TaNb3Ni2 (Amm2)

TaNb3Ni2 was modelled from Ta2Pd (Fmmm; itself a constructed crystal) by replacing Pd by Ni, then replacing 75% of the Ta by Nb in an ordered pattern.

The DFT code relaxed the cell in r2SCAN, with the DFT code's soft PAW datasets, plane waves to 500 eV, Gaussian smearing of 0.1 eV. A copy was also relaxed with the hybrid HSE06, PBEsol and the machine-learned potential MACE-MPA-0.

Computing times, on virtual CPUs of a shared AMD EPYC server
Method | k-points | One run
r2SCAN | 10×9×9 | 1.8 min on 1 CPU
PBEsol | 10×9×9 | 74 s on 1 CPU
HSE06 | 8×7×7 | 84 s on 4 CPUs
MACE-MPA-0 | n/a | under 1 s on 1 CPU
One run is the wall time to compute the 6-atom cell from scratch, at fixed geometry with those k-points, plus any analysis of its bands, orbitals and charges, which differs between methods.

The properties listed below are for a state with no moment on Ni. HSE06 tends to make a metal's bands too wide and its moments too large, so a GGA is often nearer to measurement. The density of states is a broadened average over interpolated bands, and can be 20% or more from the value at the Fermi level itself.

Property | r2SCAN | HSE06 | PBEsol | MACE-MPA-0
Formation energy (eV/atom) | −0.096 | −0.071 | −0.119 | −0.096
Volume per atom (Å³) | 15.39 | 15.25 | 15.08 | 15.73
Bulk modulus (GPa) | n/a | n/a | 204 | 195
Density of states within 0.4 eV of E_F (states/eV per atom) | 0.83 | 0.64 | 0.85 | n/a
Shear modulus (GPa) | n/a | n/a | 67 | 35
Debye temperature from elasticity (K) | n/a | n/a | 341 | 252

It has no band gap in r2SCAN, and the states at the Fermi level are mainly Nb d and Ni d. It has none in HSE06 either.

At 0 K, r2SCAN finds no imaginary vibration at the zone centre.

The crystal is orthorhombic (Amm2). Its primitive cell in POSCAR format:
TaNb3Ni2
1.0
-3.5656 0 0
0 4.2003 0
0 2.1002 -6.1642
Ni Nb Ta
2 3 1
Direct
0 0.0007 0.9987
0.5 0.5007 0.9986
0.5 0.8448 0.3104
0 0.3456 0.3088
0 0.6546 0.6908
0.5 0.1536 0.6928